Relaxed structures: amorphous Ta81Sr12Mg7 oxide

A learned potential made each cell by melting and quenching, and DFT then relaxed it at 0 K.

A cell of the glass, with its volume free (Mg2O71Sr4Ta26), relaxed in r2SCAN+rVV10:
103
Lattice="11.286 0 0 0 11.286 0 0 0 11.286" pbc="T T T"
Sr 3.966 11.162 0.027
O 2.203 3.387 0.159
O 4.215 5.596 0.164
O 0.807 7.972 0.206
Ta 10.327 1.297 0.311
O 8.845 2.464 0.259
O 11.055 10.737 0.279
O 7.299 6.677 0.577
O 7.688 10.473 1.075
Ta 7.549 8.494 1.209
O 8.966 4.745 1.309
O 9.446 8.103 1.447
Ta 0.443 9.381 1.435
O 0.373 2.048 1.723
O 5.651 8.347 1.732
O 2.146 10.04 1.7
Ta 4.128 5.439 1.913
O 3.012 1.243 2.003
Ta 2.136 2.917 2.048
Ta 8.585 3.098 2.14
O 6.817 2.494 2.204
O 9.483 1.289 2.346
O 2.136 5 2.304
O 4.087 3.511 2.578
O 5.814 5.313 2.701
O 3.407 7.075 2.729
O 0.421 7.729 2.82
O 10.561 9.939 2.853
O 4.764 10.603 2.924
Ta 4.585 8.648 3.338
O 7.898 8.891 3.303
Sr 7.319 0.033 3.476
Ta 1.564 6.458 3.529
Ta 9.67 8.337 3.472
Ta 2.88 11.115 3.465
O 9.987 3.405 3.618
O 1.015 0.273 3.736
Ta 5.799 3.559 3.692
Ta 11.004 1.623 3.762
O 1.387 2.943 3.827
O 9.465 6.406 3.79
O 7.731 3.966 3.925
O 2.899 9.365 4.111
O 5.823 1.791 4.517
O 0.516 5.214 4.471
O 5.535 8.185 4.712
Ta 9.205 4.906 4.827
O 9.69 0.677 4.866
O 3.345 0.823 4.999
O 2.295 7.045 5.096
O 5.178 4.266 5.286
O 10.32 8.55 5.265
O 0.182 2.129 5.723
Ta 1.072 3.913 5.899
O 7.845 5.572 5.926
O 6.008 10.752 6.039
Ta 4.921 0.955 6.085
O 2.843 3.542 6.159
O 10.23 4.294 6.335
Ta 10.256 0.891 6.777
O 8.117 8.278 6.851
O 1.107 5.537 6.984
Ta 2.489 7.31 7.034
O 3.545 8.832 6.957
O 3.837 5.972 7.054
O 5.398 2.386 7.249
Ta 4.53 4.243 7.201
Ta 9.973 8.493 7.161
O 9.733 10.391 7.299
O 0.707 8.116 7.393
O 4.035 0.01 7.534
Ta 7.398 6.612 7.517
O 9.043 1.928 7.567
O 9.651 6.509 7.568
O 5.861 7.77 7.765
Ta 5.264 9.65 7.777
O 0.472 0.532 7.907
O 6.15 4.979 7.884
O 0.696 3.426 8.171
Ta 10.711 5.022 8.286
Mg 2.257 11.08 8.284
O 6.894 10.46 8.525
O 3.431 3.749 8.777
Sr 7.232 2.581 9.003
O 2.567 7.276 9.024
O 10.338 8.684 9.166
O 7.742 6.503 9.346
Mg 10.845 10.639 9.328
O 9.32 4.407 9.439
O 4.576 9.547 9.487
O 1.457 9.827 9.538
O 2.687 1.199 9.643
Ta 1.96 2.859 9.625
O 0.212 6.082 9.556
Ta 0.896 8.014 9.59
O 9.198 0.287 10.125
Sr 5.246 7.201 10.097
O 0.152 2.071 10.385
Ta 7.455 10.765 10.354
O 6.188 0.767 10.6
O 7.148 8.86 10.616
O 6.75 4.211 10.716
Ta 8.143 5.273 10.879

A cell of the glass, with its volume free (Mg2O71Sr4Ta26), relaxed in r2SCAN+rVV10:
103
Lattice="11.2176 0 0 0 11.2176 0 0 0 11.2176" pbc="T T T"
O 2.22 7.592 0.198
Ta 9.88 2.703 0.288
Ta 1.841 4.206 0.267
O 6.018 6.402 0.373
O 10.148 7.413 0.438
O 7.102 0.795 0.471
O 5.975 3.496 0.643
O 10.545 0.973 0.734
O 0.696 5.666 0.69
O 7.432 8.47 0.862
O 1.813 0.463 1.061
O 4.788 0.905 1.074
Ta 9.309 9.016 1.184
O 11.146 9.709 1.467
O 8.248 2.676 1.557
Ta 6.323 1.996 1.892
O 10.561 3.469 2.028
O 2.258 3.664 2.064
Mg 10.587 6.3 2.063
O 8.595 10.528 2.221
O 8.83 5.487 2.461
O 4.717 2.655 2.787
Sr 6.349 7.059 2.782
Sr 0.621 1.456 2.908
O 3.728 7.508 2.86
O 9.509 8.148 2.964
Ta 8.981 3.799 3.137
O 6.764 0.744 3.42
O 0.676 7.048 3.4
O 7.11 3.401 3.625
Ta 3.438 3.804 3.642
O 4.996 5.087 3.717
Ta 8.888 0.109 3.843
O 9.507 1.834 3.805
O 5.868 9.126 3.874
O 10.619 10.571 4.027
Ta 2.572 7.26 4.157
Ta 10.978 8.63 4.191
O 2.526 5.328 4.375
O 2.24 2.391 4.481
O 1.625 8.999 4.614
O 4.161 0.18 4.666
Ta 5.975 10.655 4.715
O 9.819 4.186 4.862
O 7.376 5.98 4.858
Ta 6.304 4.584 5.025
O 7.929 10.53 5.265
O 4.404 3.196 5.387
Ta 3.335 1.443 5.772
O 3.574 7.692 5.822
O 10.414 8.25 5.857
O 6.795 3.32 6.538
O 0.436 5.113 6.649
O 5.832 10.305 6.618
O 9.368 2.108 6.748
Ta 10.148 3.837 6.666
O 5.224 5.259 6.707
O 10.988 11.007 6.77
O 2.296 0.487 6.931
O 6.283 7.643 7.006
O 4.849 1.392 7.076
Sr 1.531 9.339 7.087
Sr 8.375 8.834 7.194
Ta 5.122 3.354 7.381
Ta 4.607 7.171 7.359
O 2.929 3.057 7.471
O 3.044 5.816 7.565
O 8.953 4.843 7.676
O 0.302 2.83 7.835
Ta 1.769 4.589 7.848
Ta 10.287 0.9 7.957
O 4.056 9.181 8.257
Ta 5.268 10.878 8.315
O 8.866 10.949 8.362
Mg 2.042 1.591 8.63
O 6.493 1.015 8.942
O 1.876 7.726 8.941
O 10.426 6.574 9.097
O 4.876 3.642 9.191
O 3.823 0.49 9.295
O 0.442 0.549 9.404
Ta 8.717 5.633 9.395
O 4.776 7.056 9.426
O 6.59 9.813 9.43
O 6.918 5.032 9.484
O 7.883 7.429 9.489
O 1.43 5.126 9.617
O 9.068 1.798 9.903
Ta 7.869 0.277 10.072
Ta 3.252 8.425 10.145
O 0.172 9.033 10.158
Ta 0.517 7.111 10.378
O 2.749 2.427 10.596
Ta 6.376 8.039 10.576
O 2.413 10.172 10.574
O 9.292 4.492 10.734
Ta 5.41 4.783 10.693
O 0.383 3.112 10.864
O 9.192 10.22 10.865
O 4.82 9.029 11.139
Ta 0.435 10.683 11.116
Ta 3.345 0.753 11.184
O 3.576 4.981 11.194

A cell of the glass, with its volume free (Mg2O71Sr4Ta26), relaxed in r2SCAN+rVV10:
103
Lattice="11.2785 0 0 0 11.2785 0 0 0 11.2785" pbc="T T T"
O 7.64 8.279 0.08
O 8.02 11.209 0.119
Ta 3.45 0.104 0.201
O 6.546 5.747 0.22
O 10.366 1.507 0.438
O 5.271 0.515 0.479
O 0.575 3.837 0.713
O 2.181 9.753 0.67
O 8.929 4.503 0.798
O 1.258 6.444 0.839
O 1.761 0.849 1.044
Ta 10.723 5.385 0.975
Ta 6.027 7.552 1.024
O 7.486 2.199 1.148
Ta 7.086 4.104 1.069
Ta 2.919 5.623 1.102
Ta 0.357 2.108 1.545
O 4.27 6.82 1.53
O 5.452 9.219 1.819
O 3.608 11.1 2.28
Sr 8.805 0.583 2.415
Ta 1.73 10.412 2.408
O 2.872 4.549 2.516
O 6.985 7.093 2.587
O 0.09 0.167 2.674
O 6.444 4.436 2.777
O 10.695 5.563 2.8
O 0.725 8.89 2.953
O 8.002 9.749 3.008
O 10.476 2.388 3.102
O 1.661 2.161 3.433
Ta 4.699 9.793 3.499
O 2.984 9.101 3.719
O 4.858 2.556 3.916
O 9.414 7.428 3.95
Mg 3.09 3.353 3.962
Ta 7.779 8.249 3.954
O 8.727 4.728 4.282
Ta 0.264 1.293 4.401
O 7.355 0.818 4.531
Ta 6.875 4.854 4.624
O 5.777 8.72 4.601
Ta 10.24 5.794 4.744
O 0.618 6.803 4.747
O 1.407 10.944 4.748
O 4.693 11.258 4.674
Ta 1.27 8.553 4.813
O 9.869 0.485 5.037
Ta 5.705 1.542 5.144
O 7.091 6.601 5.268
O 5.048 5.013 5.435
O 10.884 9.086 5.623
O 7.068 3.253 5.658
O 11.067 4.232 5.681
O 2.669 7.362 5.795
O 2.668 3.852 5.857
O 8.06 9.177 5.878
Ta 8.382 0.036 6.152
O 0.991 1.715 6.214
O 9.649 6.736 6.41
Mg 6.403 8.057 6.467
O 5.109 2.558 6.741
O 1.875 9.337 6.676
O 6.357 0.169 6.816
Ta 4.164 4.352 6.928
Ta 1.813 11.234 6.885
Ta 0.945 3.721 7.104
Ta 9.812 8.511 7.107
O 8.446 1.628 7.159
O 3.595 0.354 7.278
Ta 1.879 7.265 7.488
O 9.498 10.509 7.497
O 1.123 5.54 7.681
O 5.043 9.142 7.705
Ta 7.102 2.963 7.783
O 3.718 6.092 7.798
O 8.06 4.432 7.854
O 6.238 6.863 8.084
O 0.107 8.018 8.093
O 2.903 3.435 8.348
Ta 5.134 11.055 8.32
O 11.233 3.071 8.436
O 0.991 0.003 8.459
O 5.452 4.106 8.553
O 8.518 8.397 8.646
Ta 4.692 7.583 8.779
O 2.696 7.942 9.06
O 5.382 1.563 9.186
Sr 10.194 1.088 9.268
O 6.784 10.71 9.38
O 7.797 2.296 9.536
Sr 8.189 6.123 9.552
Ta 4.155 3.225 9.832
O 3.925 10.565 9.818
Ta 8.26 9.606 10.208
O 10.037 9.926 10.366
O 5.144 7.879 10.519
O 3.213 1.818 10.632
Sr 0.625 8.405 10.568
Ta 6.775 1.277 10.845
O 3.477 4.735 10.802
O 10.203 6.614 10.968
O 5.73 3.221 11.133

A cell of the glass, with its volume free (Mg3O71Sr3Ta26), relaxed in r2SCAN+rVV10:
103
Lattice="11.1861 0 0 0 11.1861 0 0 0 11.1861" pbc="T T T"
O 5.272 8.66 0.005
O 3.002 10.08 0.164
O 1.595 1.57 0.328
O 5.309 4.408 0.411
Ta 10.074 4.746 0.646
O 7.359 1.159 0.67
Mg 6.817 5.645 0.742
O 0.265 8.423 0.732
O 8.221 4.225 0.939
Ta 11.113 0.87 0.964
O 9.951 2.435 1.233
O 4.067 1.765 1.293
O 9.952 10.636 1.642
Ta 1.874 8.776 1.699
Ta 4.763 3.442 1.86
O 1.256 10.658 1.869
Ta 8.126 2.344 2.014
O 11.059 5.325 2.049
O 6.681 7.092 2.009
Ta 5.466 8.806 1.97
O 3.709 8.166 2.123
O 5.295 10.569 2.334
O 3.204 4.175 2.623
O 7.643 9.3 2.628
O 6.226 2.32 2.67
O 0.469 1.544 2.888
O 1.148 7.467 3.036
O 8.649 0.975 3.243
O 8.846 6.045 3.151
O 5.603 4.647 3.29
Ta 9.186 10.256 3.324
O 8.195 3.494 3.574
Ta 7.743 7.496 3.61
O 2.246 9.535 3.678
Ta 1.318 0.175 3.845
Mg 5.302 0.673 3.792
O 9.555 8.325 3.822
Ta 10.744 6.283 3.871
O 5.704 8.306 3.9
O 3.237 0.64 4.147
Ta 3.802 4.685 4.433
O 10.859 10.511 4.371
O 4.581 2.587 4.454
O 0.043 4.724 4.55
O 3.131 6.392 4.493
Ta 6.562 3.471 4.703
Sr 10.254 2.615 4.95
Ta 2.156 8.019 4.855
O 8.309 10.265 5.198
O 6.8 1.664 5.3
O 1.244 1.351 5.449
O 0.586 7.207 5.414
O 2.555 3.709 5.486
O 7.147 7.277 5.486
O 9.518 6.438 5.583
O 5.748 10.545 5.617
Ta 3.126 1.879 5.656
O 5.238 4.668 5.72
Ta 5.611 8.681 5.79
O 7.814 4.176 5.964
O 3.827 8.27 5.973
O 1.551 9.334 6.242
Ta 7.572 0.247 6.492
Sr 10.095 8.831 6.595
O 8.999 1.484 6.718
O 3.181 0.213 6.853
Ta 8.506 5.701 6.906
O 4.432 2.233 7.123
O 6.203 8.583 7.615
O 9.93 4.845 7.758
O 8.695 10.531 7.84
Ta 1.94 10.193 7.871
O 0.184 10.825 7.912
O 6.593 5.421 7.959
O 6.317 0.43 8.127
O 2.011 3.821 8.143
O 8.388 7.258 8.107
O 10.878 2.397 8.214
Ta 4.399 0.754 8.394
Ta 9.89 0.83 8.53
Sr 4.307 4.322 8.455
O 3.966 9.793 8.574
Ta 0.347 4.163 8.71
Ta 6.469 7.066 8.769
O 1.855 8.66 9.058
O 2.486 0.432 9.229
O 0.855 6.014 9.183
O 4.531 6.99 9.186
O 10.471 8.514 9.244
O 8.317 1.478 9.43
O 4.085 2.158 9.714
Ta 3.76 8.559 10.078
Ta 7.087 0.239 10.221
Ta 0.529 7.568 10.173
Mg 8.81 8.069 10.18
O 5.146 0.1 10.31
O 10.579 0.521 10.37
O 7.825 9.794 10.436
O 7.224 6.876 10.456
O 0.01 3.885 10.576
O 9.993 6.396 10.918
Ta 3.25 0.823 11.052
O 2.442 7.588 11.174

A cell of the glass, with its volume free (Mg2O71Sr4Ta26), relaxed in r2SCAN+rVV10:
103
Lattice="11.2923 0 0 0 11.2923 0 0 0 11.2923" pbc="T T T"
Ta 9.637 7.13 0.19
O 7.602 7.461 0.165
O 2.138 5.046 0.52
Ta 10.681 10.29 0.634
O 6.876 4.878 0.695
Sr 0.093 3.729 1.04
O 5.442 0.83 1.055
O 3.851 10.104 1.094
Ta 5.934 2.571 1.162
Ta 2.689 6.617 1.202
Ta 6.077 6.599 1.168
O 4.092 3.311 1.294
O 1.166 10.473 1.33
O 10.217 5.905 1.477
O 10.4 8.476 1.588
Ta 5.688 10.239 1.662
O 7.695 2.276 1.826
O 9.942 0.192 1.864
O 6.138 8.386 1.961
O 4.267 6.567 2.342
O 1.353 6.997 2.371
O 1.652 2.6 2.519
O 7.328 10.941 2.601
Ta 8.547 1.033 3.021
O 6.515 5.985 3.002
Ta 3.368 2.924 3.058
O 5.43 2.567 3.212
Ta 10.749 6.936 3.236
O 10.172 2.445 3.344
Sr 0.709 0.392 3.529
O 3.278 0.874 3.48
O 5.165 10.051 3.597
O 9.053 7.276 3.696
O 3.372 4.677 3.778
O 11.028 5.126 4.028
Ta 4.981 5.761 4.075
Sr 7.25 8.652 4.283
O 9.492 11.208 4.328
O 7.684 1.995 4.492
O 0.268 8.053 4.544
O 2.667 9.642 4.709
Ta 3.996 11.01 4.706
Ta 10.691 3.424 4.832
O 5.884 4.468 5.065
Ta 5.993 2.552 5.182
O 3.934 2.681 5.317
O 1.115 2.751 5.307
O 5.118 7.133 5.311
O 5.69 0.509 5.563
O 0.173 10.358 5.782
Ta 1.402 8.809 5.922
O 10.126 1.75 6.032
O 9.253 4.052 5.963
O 2.147 7.031 6.178
O 8.227 9.915 6.177
Ta 9.741 11.105 6.244
O 3.138 0.498 6.294
O 5.829 9.164 6.618
Ta 2.57 2.477 6.713
O 6.715 2.806 6.893
O 8.154 0.836 7.139
O 7.379 6.413 7.096
Ta 8.666 2.732 7.221
Ta 5.783 7.225 7.227
Ta 6.611 10.818 7.151
O 2.177 4.259 7.328
O 2.347 9.73 7.398
Ta 1.341 6.009 7.61
O 0.319 8.062 7.568
O 1.302 1.187 7.734
O 10.868 5.519 7.717
O 4.527 6.221 8.095
O 10.303 10.507 8.116
O 5.026 11.261 8.13
Mg 8.993 5.949 8.193
O 3.552 2.117 8.274
Ta 3.13 11.214 8.288
O 10.037 2.248 8.534
O 8.183 4.026 8.588
O 8.892 7.988 8.761
O 7.442 10.415 8.815
Ta 10.628 8.842 8.967
O 6.034 8.053 9.068
O 2.16 6.355 9.195
Ta 0.271 1.54 9.364
Mg 3.824 7.517 9.593
O 3.561 9.622 9.567
Sr 3.351 4.112 9.841
Ta 7.432 8.947 9.947
O 2.179 0.353 10.01
O 1.045 2.982 10.121
O 8.915 5.702 10.304
O 10.98 7.26 10.254
O 0.575 9.595 10.302
Ta 8.002 4.016 10.523
O 6.37 2.855 10.611
O 10.755 0.546 10.75
O 9.339 9.32 10.759
Ta 2.447 9.972 11.11
O 9.342 3.089 11.197
O 4.652 6.534 11.191
O 2.48 8.045 11.26
O 6.53 9.936 11.259

A cell of the glass, with its volume free (Mg2O71Sr4Ta26), relaxed in r2SCAN+rVV10:
103
Lattice="11.189 0 0 0 11.189 0 0 0 11.189" pbc="T T T"
Ta 4.536 3.626 0.046
Ta 1.525 10.964 0.139
O 7.817 5.941 0.239
Sr 4.877 9.54 0.187
Ta 8.96 0.769 0.422
O 2.423 6.825 0.474
O 1.975 1.41 0.648
O 9.661 8.133 0.794
O 6.222 4.021 0.865
Ta 1.249 4.934 1.098
O 2.545 9.717 1.11
O 7.574 10.62 1.243
O 9.154 4.129 1.304
O 11.102 10.894 1.382
O 3.921 3.089 1.601
O 0.371 3.405 1.77
O 0.137 6.27 1.828
Ta 7.37 5.144 1.958
Mg 2.235 8.047 2.033
O 4.994 0.316 2.106
O 9.007 1.56 2.184
O 2.467 4.969 2.541
Ta 10.057 7.586 2.607
O 5.93 6.117 2.705
O 8.503 6.568 2.669
Ta 6.457 10.658 2.709
O 0.594 8.637 2.812
O 5.696 8.914 2.787
Ta 9.977 3.066 2.877
Sr 2.878 1.562 3.065
O 9.486 9.322 3.301
Ta 0.008 10.437 3.256
O 3.382 7.281 3.401
O 0.049 1.487 3.531
O 8.094 4.055 3.564
O 1.708 10.557 4.04
O 10.968 4.291 4.138
Ta 5.463 7.437 4.106
Ta 3.035 5.575 4.248
O 7.063 0.199 4.328
O 10.366 6.947 4.481
O 2.979 3.591 4.782
O 9.36 2.457 4.887
O 4.724 5.821 5.028
O 7.004 7.612 4.99
O 10.294 10.841 5.072
O 4.284 0.551 5.2
O 6.299 2.613 5.195
O 1.698 6.04 5.445
Ta 10.786 1.353 5.54
Ta 10.957 5.542 5.546
O 4.44 8.617 5.53
Ta 7.853 3.753 5.583
Mg 2.937 10.266 5.578
O 1.538 1.423 5.704
Ta 5.98 0.857 5.829
Sr 8.954 8.735 5.758
O 9.297 4.883 6.18
Ta 2.395 2.957 6.466
O 6.675 4.944 6.627
O 6.886 10.495 6.673
O 0.874 3.896 6.879
O 10.733 6.996 6.995
O 8.109 2.596 7.079
O 2.254 8.591 7.06
O 3.995 3.828 7.268
O 11.127 9.765 7.263
O 10.56 1.193 7.45
Ta 4.239 8.43 7.41
O 4.018 10.41 7.514
O 5.775 1.488 7.741
O 4.152 6.498 7.686
Ta 5.285 4.939 7.886
O 6.07 8.413 7.884
O 2.742 1.761 8.031
Ta 0.676 8.042 7.973
O 8.903 9.187 8.288
O 8.323 0.422 8.544
Ta 7.074 9.939 8.515
Ta 10.273 10.805 8.618
O 1.581 6.52 8.841
Ta 4.131 0.688 8.86
Ta 7.468 2.269 8.852
O 6.227 3.717 9.047
O 8.816 3.63 9.389
O 9.399 6.55 9.541
O 0.624 0.119 9.594
Sr 0.808 2.715 9.554
O 3.776 8.199 9.568
O 11.086 8.732 9.591
O 5.773 10.851 9.551
O 4.689 5.388 9.896
Ta 3.086 6.502 9.95
O 3.126 10.89 10.061
O 4.488 2.069 10.193
Ta 9.131 8.314 10.238
O 7.286 8.73 10.188
O 9.429 10.397 10.463
Ta 9.271 4.945 10.618
O 7.536 1.648 10.698
O 11.16 4.803 10.705
O 10.203 1.79 10.786
O 2.599 4.411 10.83
